Relaxed structures from a DFT study of interstitial H in amorphous Ga-Zn oxide (Ga:Zn = 1:5)

They can include metastable forms and reference structures, such as a clean host or a free molecule. Learned potentials proposed many of the starting structures, and made any amorphous part.

A periodic cell (Ga12HO78Zn60, charge -1), relaxed in r2SCAN:
151
Lattice="12.4633 0 0 0 12.4633 0 0 0 12.4633" pbc="T T T"
O 5.154 5.127 0.032
O 7.33 3.226 0.131
O 7.231 7.12 0.438
O 6.417 0.044 0.616
O 3.004 11.901 0.791
O 0.195 9.181 0.929
O 5.221 9.617 0.902
Zn 0.435 4.931 1.028
Zn 11.939 7.34 1.002
O 3.256 7.085 1.123
Zn 7.271 9.055 1.086
O 4.666 2.522 1.183
O 11.843 3.38 1.208
O 2.339 4.598 1.184
O 10.055 7.9 1.208
Zn 10.705 9.833 1.163
Zn 7.442 1.548 1.307
Zn 2.766 2.73 1.335
Zn 9.919 3.776 1.443
Zn 4.876 11.604 1.406
Zn 10.286 0.393 1.509
Zn 6.301 5.993 1.714
O 12.211 0.567 1.863
Ga 4.292 8.384 1.918
O 9.275 1.961 2.026
Zn 1.694 0.086 2.052
Zn 1.422 9.411 2.283
O 0.433 6.43 2.461
O 10.381 11.112 2.584
Zn 2.368 6.048 2.659
O 1.917 1.876 2.837
Zn 0.005 2.346 2.764
O 10.01 5.125 2.831
Zn 5.428 3.067 2.928
O 5.589 7.535 2.903
O 7.895 9.334 2.896
Zn 9.617 7.015 2.997
O 3.008 8.896 3.102
O 6.929 1.729 3.187
O 6.143 4.816 3.175
O 1.257 11.051 3.294
O 4.742 11.465 3.352
Zn 11.981 11.873 3.515
Zn 9.536 9.81 3.808
Zn 5.606 0.62 3.982
Zn 8.721 2.009 3.975
Ga 6.987 8.136 3.953
O 11.234 2.73 4.146
O 3.058 5.003 4.072
O 8.105 6.753 4.244
O 10.754 8.17 4.202
Zn 2.954 11.119 4.239
Zn 12.284 6.919 4.282
Ga 10.496 4.394 4.445
Zn 2.725 2.027 4.586
O 4.629 2.274 4.553
Zn 4.815 5.45 4.602
Zn 7.484 4.996 4.707
Zn 3.195 8.075 4.928
Zn 5.497 10.543 5.046
O 8.87 3.72 5.135
O 1.535 7.11 5.176
O 11.929 0.175 5.323
O 2.623 0.195 5.471
Zn 1.773 4.972 5.493
O 11.564 5.444 5.507
O 3.722 9.865 5.55
O 6.75 9.112 5.564
O 8.918 0.952 5.701
O 1.416 3.005 5.678
O 4.684 7.076 5.711
O 9.659 10.256 5.721
Zn 12.065 2.216 5.814
Zn 10.191 12.049 5.789
O 5.871 12.308 5.766
O 5.993 4.486 5.944
Zn 10.571 8.387 6.149
Zn 5.584 2.654 6.303
Zn 0.981 12.255 6.448
Zn 4.158 0.27 6.676
Zn 7.427 0.259 6.836
Zn 9.071 2.67 6.849
Ga 5.876 7.955 6.778
Zn 1.27 7.217 7.091
Zn 8.301 9.702 7.055
O 10.985 3.029 7.308
Zn 2.167 2.538 7.387
O 1.374 5.263 7.437
O 12.032 8.152 7.383
Zn 3.158 10.017 7.372
O 4.142 2.058 7.475
O 7.234 2.132 7.524
Zn 11.781 4.929 7.454
Zn 5.58 5.313 7.572
O 6.904 6.702 7.618
O 9.293 8.196 7.717
O 1.349 10.912 7.785
O 7.356 11.103 7.932
O 0.878 1.153 7.954
O 2.466 8.392 8.132
O 4.169 11.494 8.133
O 5.303 8.949 8.221
Zn 0.664 9.332 8.542
O 4.183 5.781 8.67
Ga 5.721 10.716 8.686
Zn 11.808 2.025 8.838
Ga 2.51 5.167 9.032
Zn 8.149 6.972 9.004
Zn 10.803 7.684 8.97
Zn 1.91 12.248 9.049
O 2.426 3.311 9.136
Zn 3.987 7.687 9.109
O 11.395 5.775 9.195
O 10.661 0.511 9.364
Zn 4.026 2.131 9.439
Zn 7.003 2.1 9.442
H 1.774 6.7 9.404
O 8.83 2.906 10.002
O 12.389 8.572 10.138
O 3.161 0.598 10.215
O 7.425 5.504 10.277
O 7.757 0.46 10.446
Zn 0.507 6.693 10.37
Ga 9.421 1.232 10.519
O 5.499 2.761 10.459
O 9.306 7.681 10.462
O 5.679 10.834 10.534
O 12.09 3.044 10.556
Zn 11.142 4.741 10.848
Zn 11.492 12.044 10.835
Zn 1.576 3.268 10.881
O 4.616 7.605 10.938
O 2.444 5.04 10.998
O 0.938 11.598 10.989
Zn 9.35 9.435 11.103
Ga 8.207 4.138 11.219
Zn 6.105 6.447 11.269
Zn 5.129 9.298 11.462
Zn 0.265 9.794 11.555
Ga 6.995 11.686 11.556
O 10.8 10.459 11.746
Ga 2.323 0.21 11.755
O 12.242 6.06 12.019
O 10.453 0.906 12.051
O 7.906 10.161 12.087
Ga 5.518 3.282 12.22
O 9.635 4.862 12.164
O 1.634 1.884 12.286
Zn 12.066 2.011 12.329
Zn 9.106 6.806 12.268
Ga 3.358 5.65 12.441

A periodic cell (Ga12HO78Zn60, charge -1), relaxed in HSE06:
151
Lattice="12.4633 0 0 0 12.4633 0 0 0 12.4633" pbc="T T T"
O 5.148 5.122 0.022
O 7.325 3.23 0.122
O 7.235 7.113 0.441
O 6.409 0.041 0.612
O 2.993 11.91 0.78
O 0.208 9.181 0.924
O 5.202 9.617 0.899
Zn 0.431 4.936 1.032
Zn 11.949 7.344 1
O 3.271 7.073 1.109
Zn 7.257 9.051 1.095
O 4.667 2.536 1.175
O 11.841 3.383 1.207
O 2.335 4.596 1.173
O 10.064 7.894 1.212
Zn 10.717 9.822 1.164
Zn 7.431 1.551 1.304
Zn 2.766 2.73 1.326
Zn 9.919 3.776 1.45
Zn 4.866 11.6 1.405
Zn 10.296 0.397 1.516
Zn 6.289 5.993 1.719
O 12.211 0.568 1.882
Ga 4.29 8.375 1.911
Zn 1.691 0.097 2.048
O 9.269 1.952 2.027
Zn 1.428 9.422 2.285
O 0.432 6.427 2.461
Zn 2.368 6.047 2.648
O 10.395 11.103 2.586
O 1.922 1.882 2.832
Zn 0.006 2.349 2.759
O 10.008 5.121 2.839
Zn 5.431 3.067 2.927
O 5.609 7.554 2.877
O 7.905 9.326 2.899
Zn 9.619 7.013 3.008
O 3.002 8.857 3.092
O 6.92 1.725 3.181
O 6.134 4.818 3.185
O 1.273 11.057 3.289
O 4.739 11.469 3.35
Zn 11.992 11.865 3.519
Zn 9.541 9.812 3.811
Zn 5.6 0.622 3.991
Zn 8.704 2.003 3.973
Ga 6.991 8.135 3.951
O 3.051 5.016 4.074
O 11.25 2.74 4.151
O 8.099 6.752 4.245
O 10.758 8.168 4.208
Zn 2.959 11.131 4.249
Zn 12.287 6.913 4.286
Ga 10.494 4.389 4.447
Zn 2.724 2.025 4.584
O 4.628 2.275 4.552
Zn 4.807 5.433 4.624
Zn 7.478 4.997 4.713
Zn 3.194 8.074 4.931
O 8.867 3.715 5.125
Zn 5.489 10.543 5.052
O 1.533 7.108 5.184
O 11.93 0.169 5.328
O 2.624 0.2 5.479
Zn 1.764 4.971 5.493
O 11.557 5.439 5.505
O 3.714 9.867 5.547
O 6.751 9.112 5.556
O 8.915 0.946 5.702
O 1.425 3.003 5.686
O 4.705 7.088 5.684
O 9.667 10.264 5.722
Zn 12.071 2.223 5.817
Zn 10.197 12.056 5.808
O 5.871 12.307 5.766
O 5.992 4.483 5.961
Zn 10.578 8.4 6.156
Zn 5.574 2.654 6.307
Zn 0.983 12.258 6.452
Zn 4.16 0.264 6.686
Zn 7.421 0.26 6.84
Zn 9.062 2.668 6.836
Ga 5.885 7.95 6.766
Zn 8.308 9.707 7.047
Zn 1.275 7.208 7.097
O 10.977 3.032 7.306
Zn 2.167 2.529 7.397
O 1.371 5.256 7.445
O 12.039 8.153 7.38
Zn 3.158 10.027 7.375
O 4.14 2.05 7.478
O 7.232 2.127 7.533
Zn 11.777 4.933 7.455
Zn 5.626 5.312 7.605
O 6.925 6.711 7.606
O 9.302 8.208 7.726
O 1.349 10.917 7.788
O 7.366 11.101 7.934
O 0.859 1.161 7.955
O 2.473 8.395 8.126
O 4.195 11.479 8.126
O 5.321 8.94 8.209
Zn 0.679 9.321 8.529
O 4.179 5.78 8.642
Ga 5.735 10.701 8.68
Zn 11.782 2.026 8.836
Ga 2.52 5.163 9.026
Zn 8.164 6.972 9.002
Zn 10.813 7.697 8.973
O 2.436 3.312 9.139
Zn 3.998 7.682 9.098
Zn 1.849 12.256 9.069
O 11.389 5.785 9.195
O 10.647 0.509 9.373
Zn 4.021 2.111 9.441
H 1.789 6.706 9.395
Zn 7.011 2.089 9.454
O 8.827 2.901 10.019
O 12.4 8.58 10.133
O 3.146 0.581 10.206
O 7.421 5.502 10.273
Zn 0.507 6.7 10.365
O 7.766 0.454 10.463
Ga 9.42 1.233 10.532
O 5.496 2.747 10.459
O 9.305 7.689 10.467
O 5.688 10.833 10.523
O 12.084 3.052 10.552
Zn 11.141 4.754 10.849
Zn 11.469 12.031 10.842
Zn 1.567 3.276 10.869
O 4.636 7.619 10.92
O 2.442 5.046 10.99
O 0.922 11.609 10.987
Zn 9.326 9.444 11.104
Ga 8.204 4.144 11.218
Zn 6.109 6.45 11.284
Zn 5.114 9.312 11.462
Zn 0.261 9.796 11.553
Ga 6.985 11.684 11.558
Ga 2.316 0.213 11.748
O 10.792 10.446 11.747
O 12.248 6.06 12.018
O 10.462 0.904 12.052
O 7.889 10.161 12.093
Ga 5.518 3.283 12.211
O 9.629 4.862 12.161
O 1.632 1.886 12.274
Zn 12.064 2.03 12.319
Zn 9.108 6.81 12.271
Ga 3.354 5.639 12.435

A periodic cell (Ga12HO78Zn60, charge -1), relaxed in r2SCAN:
151
Lattice="12.4633 0 0 0 12.4633 0 0 0 12.4633" pbc="T T T"
O 7.222 3.225 0.011
O 2.182 4.49 0.115
H 2.75 10.585 0.054
O 7.215 6.957 0.459
O 3.143 12.107 0.548
O 6.451 0.004 0.577
O 5.258 9.586 0.934
Zn 0.464 4.967 0.953
Zn 11.905 7.349 1.046
O 0.114 9.156 0.952
O 11.844 3.411 1.127
O 3.504 6.78 1.087
Zn 7.239 9.02 1.058
Zn 10.75 9.893 1.089
Zn 7.401 1.574 1.229
O 4.621 2.652 1.172
Zn 2.732 2.912 1.161
O 10.009 7.898 1.222
Zn 9.921 3.795 1.375
Zn 4.909 11.61 1.387
Zn 10.296 0.441 1.503
Zn 1.751 0.296 1.754
O 12.233 0.639 1.829
Ga 4.338 8.266 1.832
O 9.233 1.999 1.985
Zn 6.528 6.045 1.988
Zn 1.638 9.512 1.959
O 0.49 6.329 2.413
O 10.448 11.145 2.558
O 1.959 2.06 2.726
Zn 0.012 2.415 2.704
Zn 2.436 6.318 2.702
O 10.008 5.128 2.8
Zn 5.385 3.102 2.916
O 5.645 7.587 2.92
O 7.923 9.307 2.88
Zn 9.582 7.023 2.997
O 2.893 8.497 2.959
O 1.451 11.161 2.979
O 6.861 1.73 3.12
O 6.121 4.813 3.324
O 4.708 11.507 3.329
Zn 12.14 11.866 3.399
Zn 9.577 9.825 3.725
Zn 8.63 2.031 3.929
Zn 5.556 0.673 4.017
O 3.037 5.006 3.971
Ga 7.001 8.187 4.004
O 11.264 2.737 4.118
O 8.059 6.728 4.223
Zn 12.262 6.899 4.229
O 10.754 8.152 4.198
Zn 2.907 11.28 4.209
Ga 10.484 4.379 4.413
Zn 2.712 2.121 4.525
O 4.63 2.36 4.632
Zn 4.742 5.357 4.799
Zn 7.439 5.009 4.88
Zn 3.133 8.112 4.888
Zn 5.409 10.528 5.01
O 8.866 3.711 5.133
O 11.974 0.147 5.241
O 1.502 7.062 5.154
Zn 1.71 4.985 5.406
O 2.585 0.295 5.454
O 11.608 5.389 5.478
O 3.582 9.921 5.484
O 8.867 0.926 5.641
O 4.617 7.118 5.624
O 6.668 9.124 5.599
Zn 10.203 12.072 5.641
O 1.448 3.04 5.745
O 9.605 10.285 5.651
Zn 12.094 2.231 5.775
O 5.777 12.283 5.766
Zn 10.575 8.5 6.133
O 6.018 4.552 6.204
Zn 5.515 2.716 6.442
Zn 0.965 12.289 6.469
Zn 4.097 0.256 6.696
Zn 7.37 0.222 6.792
Zn 9.068 2.608 6.829
Ga 5.745 7.907 6.787
Zn 8.227 9.741 6.992
Zn 1.232 7.234 7.06
O 11 2.998 7.285
O 12.037 8.209 7.338
Zn 11.785 4.909 7.441
Zn 3.156 9.923 7.381
O 7.216 2.077 7.514
Zn 2.186 2.556 7.481
O 1.419 5.289 7.467
O 4.095 1.994 7.605
O 6.976 6.867 7.612
O 1.381 10.904 7.731
O 9.347 8.359 7.755
O 7.218 11.079 7.918
O 0.936 1.155 8.017
Zn 6.095 5.216 8.084
O 5.081 8.977 8.148
O 2.387 8.307 8.211
O 4.039 11.534 8.25
O 4.324 5.801 8.472
Zn 0.648 9.383 8.54
Ga 5.621 10.681 8.749
Ga 2.709 5.096 8.812
Zn 11.814 2.024 8.852
Zn 10.851 7.728 8.946
Zn 8.198 7.173 8.982
O 11.454 5.824 9.148
Zn 1.998 12.216 9.054
Zn 3.917 7.609 9.186
O 10.698 0.492 9.346
O 2.513 3.347 9.345
Zn 6.956 1.87 9.428
Zn 3.81 1.706 9.582
O 8.759 2.773 9.956
O 7.292 5.37 9.987
O 12.426 8.59 10.128
O 7.785 0.268 10.407
O 5.397 2.313 10.443
O 2.275 6.074 10.369
Zn 0.493 6.765 10.408
Ga 9.41 1.12 10.502
O 12.079 3.115 10.52
O 9.299 7.644 10.486
O 5.579 10.7 10.594
Zn 11.103 4.793 10.808
O 1.049 11.661 10.835
Zn 11.588 12.003 10.781
Zn 1.508 3.454 10.988
O 4.59 7.524 11.004
Ga 8.126 4.08 11.078
Zn 9.457 9.425 11.101
Zn 6.164 6.385 11.279
Ga 2.531 0.398 11.405
Zn 4.495 9.368 11.563
Zn 0.614 9.757 11.573
Ga 6.973 11.537 11.55
O 10.923 10.436 11.673
O 4.927 4.938 11.775
Ga 3.379 5.922 11.922
O 10.464 0.873 12.027
O 12.097 6.098 12.017
Ga 5.409 3.193 12.066
O 9.529 4.827 12.051
O 7.986 10.094 12.1
O 1.597 1.815 12.216
Zn 12.057 1.996 12.262
Zn 9.142 6.778 12.302
O 2.608 9.626 12.293

A periodic cell (Ga12HO78Zn60, charge -1), relaxed in HSE06:
151
Lattice="12.4633 0 0 0 12.4633 0 0 0 12.4633" pbc="T T T"
O 7.218 3.236 0.011
O 2.181 4.485 0.11
H 2.757 10.597 0.06
O 7.22 6.959 0.462
O 3.137 12.111 0.547
O 6.449 0.002 0.575
Zn 0.463 4.966 0.941
O 0.124 9.15 0.949
O 5.249 9.58 0.937
Zn 11.91 7.348 1.046
O 11.842 3.412 1.13
O 3.504 6.778 1.075
Zn 7.233 9.025 1.066
Zn 10.76 9.876 1.092
Zn 7.393 1.578 1.231
O 4.626 2.668 1.165
Zn 2.737 2.906 1.154
O 10.015 7.89 1.224
Zn 9.922 3.793 1.385
Zn 4.907 11.607 1.386
Zn 10.305 0.436 1.507
Zn 1.746 0.299 1.759
O 12.232 0.636 1.845
Ga 4.337 8.256 1.827
Zn 1.655 9.523 1.944
O 9.232 1.986 1.988
Zn 6.537 6.056 2
O 0.486 6.321 2.41
O 10.458 11.132 2.561
O 1.962 2.062 2.722
Zn 0.013 2.413 2.7
Zn 2.43 6.325 2.697
O 10.001 5.122 2.811
Zn 5.389 3.101 2.917
O 5.651 7.599 2.912
O 2.893 8.482 2.948
O 7.928 9.309 2.886
Zn 9.587 7.02 3.002
O 1.46 11.159 2.979
O 6.859 1.728 3.12
O 6.122 4.812 3.322
O 4.715 11.509 3.328
Zn 12.146 11.854 3.403
Zn 9.58 9.826 3.735
Zn 8.625 2.022 3.929
Zn 5.558 0.672 4.023
O 3.038 5.02 3.973
Ga 7.003 8.191 4
O 11.279 2.748 4.124
O 8.047 6.727 4.207
Zn 12.265 6.893 4.229
O 10.754 8.146 4.204
Zn 2.918 11.281 4.208
Ga 10.484 4.375 4.417
Zn 2.711 2.117 4.524
O 4.629 2.353 4.624
Zn 4.749 5.368 4.785
Zn 7.442 5.003 4.87
Zn 3.139 8.113 4.883
Zn 5.408 10.534 5.017
O 8.867 3.706 5.127
O 11.974 0.141 5.245
O 1.504 7.067 5.152
Zn 1.72 4.988 5.408
O 2.588 0.292 5.454
O 11.593 5.393 5.479
O 3.584 9.92 5.484
O 8.87 0.918 5.645
O 4.63 7.126 5.617
O 6.671 9.126 5.59
O 1.456 3.043 5.747
O 9.612 10.285 5.662
Zn 10.209 12.071 5.664
Zn 12.1 2.24 5.78
O 5.78 12.287 5.771
Zn 10.574 8.496 6.138
O 6.017 4.545 6.192
Zn 5.514 2.711 6.433
Zn 0.971 12.287 6.464
Zn 4.097 0.254 6.703
Zn 7.368 0.222 6.799
Zn 9.061 2.605 6.818
Ga 5.753 7.917 6.777
Zn 8.238 9.737 7.002
Zn 1.234 7.234 7.053
O 10.995 3.001 7.287
O 12.038 8.207 7.337
Zn 11.778 4.914 7.44
Zn 3.159 9.933 7.383
O 7.215 2.072 7.521
Zn 2.184 2.549 7.482
O 1.415 5.292 7.469
O 4.092 1.996 7.598
O 6.971 6.872 7.609
O 1.38 10.907 7.731
O 9.345 8.342 7.757
O 7.223 11.073 7.923
O 0.922 1.159 8.009
Zn 6.069 5.235 8.048
O 5.092 8.975 8.141
O 2.393 8.309 8.198
O 4.054 11.526 8.245
O 4.306 5.796 8.466
Zn 0.657 9.371 8.523
Ga 5.626 10.675 8.747
Ga 2.695 5.102 8.816
Zn 11.797 2.018 8.851
Zn 8.207 7.141 8.982
Zn 10.856 7.735 8.953
O 11.449 5.828 9.15
Zn 1.956 12.219 9.059
Zn 3.928 7.607 9.172
O 2.51 3.355 9.338
O 10.686 0.488 9.353
Zn 6.966 1.869 9.441
Zn 3.817 1.726 9.574
O 8.756 2.771 9.98
O 7.306 5.386 10.006
O 12.439 8.597 10.123
O 7.791 0.266 10.417
O 2.27 6.072 10.371
Zn 0.488 6.769 10.409
Ga 9.41 1.121 10.513
O 5.401 2.314 10.45
O 12.079 3.115 10.519
O 9.303 7.653 10.485
O 5.581 10.701 10.588
Zn 11.104 4.794 10.809
O 1.034 11.664 10.84
Zn 11.566 11.987 10.79
Zn 1.512 3.44 10.984
O 4.587 7.531 10.994
Ga 8.128 4.09 11.088
Zn 9.429 9.434 11.101
Zn 6.156 6.39 11.291
Ga 2.518 0.392 11.41
Ga 6.963 11.54 11.549
Zn 4.496 9.369 11.565
Zn 0.612 9.757 11.576
O 10.909 10.423 11.678
O 4.919 4.939 11.763
Ga 3.374 5.916 11.918
O 10.471 0.868 12.027
O 12.099 6.097 12.015
Ga 5.412 3.204 12.062
O 9.531 4.826 12.054
O 7.966 10.097 12.1
O 1.594 1.812 12.216
Zn 12.052 2.01 12.26
Zn 9.143 6.781 12.296
O 2.611 9.642 12.304

A periodic cell (Ga12O78Zn60), relaxed in r2SCAN:
150
Lattice="12.4633 0 0 0 12.4633 0 0 0 12.4633" pbc="T T T"
O 7.278 3.259 0.056
O 2.182 4.212 0.067
O 7.231 6.942 0.48
O 6.513 12.421 0.661
Zn 2.801 2.51 1.02
Zn 0.531 4.831 0.967
O 0.195 9.029 0.994
Zn 7.211 9.002 1.042
O 5.207 9.552 0.973
O 3.304 12.398 1.008
O 11.853 3.308 1.091
O 3.439 6.696 1.059
Zn 11.951 7.233 1.103
O 4.681 2.701 1.192
O 10.06 7.853 1.24
Zn 10.845 9.787 1.165
Zn 7.43 1.55 1.274
Zn 9.94 3.755 1.368
Zn 10.329 0.384 1.533
Zn 5.011 11.545 1.53
Ga 4.346 8.156 1.823
Zn 1.787 9.636 1.821
O 12.287 0.571 1.887
O 9.267 1.948 1.983
Zn 6.632 6.033 2.04
Zn 1.812 0.292 2.209
O 0.483 6.173 2.456
O 10.454 11.079 2.573
Zn 12.446 2.396 2.72
Zn 2.415 6.291 2.748
O 1.943 2.157 2.763
O 9.984 5.099 2.796
Zn 5.433 3.112 2.924
O 5.632 7.524 2.95
O 2.886 8.464 2.905
O 7.883 9.306 2.872
Zn 9.583 7.006 3.002
O 1.433 11.063 3.131
O 6.907 1.727 3.173
O 6.163 4.811 3.361
O 4.773 11.481 3.455
Zn 12.096 11.772 3.459
Zn 9.524 9.806 3.754
Zn 8.696 2.021 3.948
O 3.061 5.009 4.033
Ga 6.972 8.201 4.021
Zn 5.598 0.679 4.071
O 11.184 2.695 4.097
O 8.058 6.753 4.224
Zn 12.242 6.903 4.233
O 10.729 8.138 4.222
Zn 2.95 11.266 4.292
Ga 10.483 4.375 4.412
Zn 2.745 2.24 4.544
O 4.661 2.379 4.605
Zn 4.774 5.422 4.805
Zn 3.12 8.138 4.847
Zn 7.481 5.028 4.891
O 1.49 7.081 5.13
Zn 5.437 10.563 5.115
O 8.879 3.714 5.169
O 11.931 0.139 5.267
Zn 1.664 4.998 5.392
O 2.581 0.35 5.451
O 11.63 5.352 5.478
O 3.597 9.911 5.533
O 6.664 9.136 5.63
O 8.858 0.919 5.697
Zn 12.04 2.206 5.743
O 1.375 3.049 5.717
O 4.582 7.159 5.662
O 9.545 10.266 5.687
Zn 10.172 12.038 5.706
O 5.727 12.345 5.874
O 6.069 4.629 6.23
Zn 10.508 8.476 6.159
Zn 5.617 2.771 6.327
Zn 0.967 12.288 6.432
Zn 7.361 0.238 6.847
Zn 4.043 0.341 6.751
Ga 5.66 8.006 6.83
Zn 9.076 2.61 6.853
Zn 1.214 7.231 7.027
Zn 8.175 9.75 7.078
O 11.016 2.956 7.301
O 11.974 8.11 7.342
O 4.074 2.198 7.429
Zn 2.103 2.6 7.446
Zn 3.096 9.889 7.398
Zn 11.771 4.882 7.455
O 1.389 5.279 7.47
O 7.208 2.112 7.551
O 1.298 10.809 7.613
O 6.846 7.024 7.769
O 9.305 8.356 7.799
O 7.126 11.104 7.976
O 1.006 1.121 8.058
Zn 6.08 5.295 8.085
O 4.935 9.135 8.129
O 2.342 8.252 8.246
O 3.871 11.692 8.372
O 4.3 5.801 8.542
Zn 0.581 9.319 8.503
Zn 11.819 1.952 8.843
Ga 2.637 5.195 8.834
Ga 5.502 10.792 8.817
Zn 10.808 7.641 8.963
Zn 1.944 12.096 8.974
Zn 8.149 7.218 9.078
O 11.458 5.746 9.191
O 10.685 0.441 9.343
Zn 4.266 2.565 9.257
O 2.523 3.394 9.309
Zn 3.899 7.647 9.261
Zn 7.075 1.824 9.468
O 8.818 2.771 10.012
O 7.288 5.398 10.034
O 12.399 8.525 10.107
O 2.283 6.102 10.437
Zn 0.46 6.705 10.431
O 7.84 0.267 10.47
O 5.499 2.257 10.537
O 12.101 2.987 10.535
O 9.337 7.632 10.526
Ga 9.471 1.119 10.564
O 1.05 11.632 10.642
O 5.465 10.875 10.654
Zn 11.546 11.893 10.737
Zn 1.538 3.163 10.947
Zn 11.164 4.684 10.857
O 4.68 7.747 10.991
Ga 8.155 4.112 11.095
Zn 9.475 9.409 11.169
Zn 6.103 6.471 11.292
Zn 4.34 9.528 11.635
Zn 0.572 9.584 11.583
Ga 6.961 11.548 11.579
O 4.901 4.932 11.662
O 11.005 10.355 11.728
O 10.534 0.763 12.05
Ga 3.27 5.691 11.995
O 7.932 10.049 12.05
Ga 2.233 12.037 12.037
O 1.679 1.462 12.064
Ga 5.48 3.25 12.122
O 9.575 4.814 12.069
O 12.166 5.998 12.061
Zn 12.155 1.842 12.304
Zn 9.163 6.752 12.323
O 2.468 10.105 12.261
